Relaxed structures from a DFT study of one Kr atom in amorphous ZrO2

They can include metastable forms, forms that only their symmetry keeps from distorting, and reference structures, such as a clean host or a free molecule. Many lattices were held, and may come from another functional. Learned potentials proposed many of the starting structures, and made any amorphous part.

A cell of the film with one added Kr (1 Kr, 72 O and 36 Zr atoms), relaxed in r2SCAN+rVV10:
109
Lattice="11.2034 0.2248 0.1488 0.2225 10.8164 -0.2101 0.1479 -0.2102 11.0925" pbc="T T T"
Zr 3.027 7.918 -0.012
O 2.803 1.618 0.292
O 1.085 3.766 0.324
Zr 0.136 2.062 0.543
Zr 3.168 3.798 0.476
O 5.237 4.466 0.686
Zr 0.585 5.754 0.701
O 6.753 10.004 0.727
O 9.076 0.954 0.813
O 6.902 7.373 0.761
O 9.66 5.514 0.917
Zr 8.281 3.188 1.108
O 10.816 10.001 1.439
O 2.546 5.374 1.488
O 4.327 7.413 1.546
O 1.584 7.656 1.559
O 9.143 7.913 1.938
Zr 5.775 5.938 1.975
O 9.987 2.888 2.13
O 7.526 4.737 2.247
Zr 3.138 1.089 2.299
O 0.83 1.201 2.339
O 3.586 3.097 2.383
Zr 7.335 8.934 2.378
Zr 9.631 0.815 2.801
O 7.68 1.897 2.837
O 11.171 6.273 2.816
Zr 11.113 8.526 2.784
O 2.766 10.151 2.863
Zr 8.964 6.051 2.955
Zr 2.796 6.725 3.093
O 4.953 0.614 3.181
O 7.01 7.017 3.323
O 8.451 10.319 3.42
O 4.602 5.452 3.51
O 10.953 10.199 3.929
O 6.205 9.2 4.079
O 3.989 7.873 4.155
Zr 4.267 9.904 4.247
O 2.656 1.767 4.276
O 2.091 5.137 4.313
O 1.322 7.714 4.27
Zr 6.618 1.255 4.423
Zr 3.566 3.68 4.435
O 9.812 7.745 4.394
Zr 0.943 0.614 4.512
O 9.663 4.971 4.533
O 10.26 1.806 4.633
O 5.475 3.096 4.802
Zr 0.237 5.91 4.872
Zr 5.664 7.276 5.209
O 2.509 10.237 5.4
O 7.771 2.696 5.538
Zr 9.418 9.551 5.466
O 7.277 5.932 5.622
Zr 9.706 3.351 5.794
O 4.92 0.574 5.85
O 7.695 10.656 5.893
O 0.209 4.209 6.082
Zr 6.503 4.25 6.218
O 4.724 5.678 6.234
O 4.534 8.943 6.212
O 1.043 1.534 6.374
O 11.077 10.279 6.45
O 3.234 3.038 6.486
O 0.508 6.892 6.59
Zr 1.727 8.615 6.646
Zr 3.098 0.991 6.891
O 6.584 7.981 6.921
O 9.186 8.29 6.925
Zr 6.037 9.979 7.071
O 8.532 4.521 7.303
Zr 8.175 6.757 7.488
Zr 1.399 3.388 7.552
O 2.24 5.17 7.719
O 10.272 2.597 7.824
O 2.07 10.305 7.83
O 2.783 7.525 7.91
Kr 7.171 1.791 8.093
Zr 11.15 0.73 8.242
O 5.98 4.614 8.159
Zr 4.038 5.745 8.235
O 4.294 0.267 8.416
O 0.368 8.537 8.496
Zr 0.762 6.502 8.644
O 2.032 1.828 8.686
O 9.728 6.261 8.914
O 6.78 9.857 9.045
Zr 9.608 4.124 9.114
O 0.331 4.397 9.089
O 9.483 0.078 9.275
O 7.409 7.116 9.31
O 4.045 3.954 9.663
O 4.737 6.912 9.81
Zr 2.757 -0.07 9.878
Zr 6.111 3.708 9.998
O 0.532 0.405 10.188
O 2.134 6.167 10.214
Zr 6.148 8.372 10.339
O 7.899 4.554 10.359
Zr 10.977 9.524 10.45
Zr 7.864 0.043 10.58
O 9.886 2.832 10.641
O 8.984 8.912 10.58
O 1.922 9.177 10.557
O 4.368 9.422 10.553
Zr 8.928 6.877 10.82
O 11.037 7.321 10.839
O 6.974 2.007 10.905

A cell of the film (72 O and 36 Zr atoms), relaxed in r2SCAN+rVV10:
108
Lattice="11.2034 0.2248 0.1488 0.2225 10.8164 -0.2101 0.1479 -0.2102 11.0925" pbc="T T T"
Zr 3.055 7.908 -0.02
O 2.794 1.611 0.29
O 1.107 3.771 0.322
Zr 0.183 2.059 0.532
Zr 3.191 3.795 0.476
O 5.289 4.389 0.698
Zr 0.606 5.758 0.692
O 6.915 7.358 0.728
O 6.778 9.988 0.683
O 8.978 0.982 0.833
O 9.684 5.512 0.897
Zr 8.32 3.18 1.077
O 10.801 10.018 1.412
O 2.578 5.384 1.473
O 4.35 7.413 1.546
O 1.598 7.656 1.55
O 9.152 7.917 1.917
Zr 5.792 5.915 1.958
O 10.004 2.902 2.103
O 7.556 4.733 2.227
Zr 3.145 1.072 2.301
O 0.828 1.196 2.341
Zr 7.344 8.942 2.347
O 3.59 3.083 2.382
Zr 9.627 0.827 2.788
O 11.176 6.274 2.806
Zr 11.117 8.529 2.764
O 7.689 1.953 2.873
Zr 8.973 6.05 2.946
O 2.775 10.133 2.859
Zr 2.821 6.734 3.093
O 4.959 0.608 3.167
O 7.018 7.016 3.298
O 8.446 10.339 3.411
O 4.611 5.441 3.493
O 10.952 10.199 3.906
O 6.228 9.212 4.064
O 4.008 7.87 4.181
Zr 4.287 9.905 4.242
O 2.661 1.751 4.272
O 2.106 5.133 4.301
O 1.329 7.712 4.253
Zr 3.58 3.669 4.41
O 9.816 7.755 4.385
Zr 0.941 0.599 4.518
Zr 6.641 1.264 4.454
O 9.659 4.952 4.525
O 10.246 1.801 4.635
O 5.508 3.123 4.769
Zr 0.247 5.9 4.854
Zr 5.721 7.317 5.218
O 2.533 10.236 5.396
Zr 9.439 9.579 5.463
O 7.313 5.955 5.629
O 7.748 2.626 5.701
O 4.939 0.609 5.825
Zr 9.697 3.336 5.813
O 7.734 10.726 5.924
O 0.207 4.2 6.069
Zr 6.533 4.243 6.204
O 4.593 8.983 6.22
O 4.783 5.744 6.277
O 1.058 1.54 6.362
O 11.126 10.302 6.415
O 3.24 3.05 6.467
O 0.537 6.878 6.572
Zr 1.753 8.607 6.634
Zr 3.122 1.005 6.875
O 6.703 8.076 6.851
O 9.284 8.334 6.938
Zr 6.088 10.059 7.057
O 8.547 4.542 7.307
Zr 8.24 6.799 7.446
Zr 1.403 3.393 7.537
O 2.251 5.171 7.706
O 10.291 2.603 7.822
O 2.112 10.302 7.821
O 2.813 7.518 7.893
O 5.949 4.411 8.105
Zr 11.195 0.745 8.226
Zr 4.047 5.732 8.229
O 4.329 0.342 8.411
O 0.408 8.534 8.471
Zr 0.78 6.494 8.63
O 2.013 1.826 8.673
O 9.755 6.265 8.901
O 6.796 9.874 9.007
Zr 9.613 4.119 9.107
O 0.343 4.397 9.079
O 9.53 0.075 9.247
O 7.414 7.099 9.254
O 4.043 3.982 9.683
O 4.764 6.891 9.802
Zr 2.785 -0.071 9.864
Zr 6.133 3.68 9.964
O 0.55 0.393 10.184
O 2.15 6.175 10.2
Zr 6.177 8.369 10.304
O 7.918 4.556 10.355
Zr 11.012 9.502 10.425
Zr 7.907 0.037 10.475
O 9.011 8.894 10.521
O 4.394 9.409 10.51
O 7.043 1.974 10.566
O 9.926 2.82 10.633
O 1.951 9.172 10.553
Zr 8.942 6.864 10.799
O 11.057 7.32 10.829
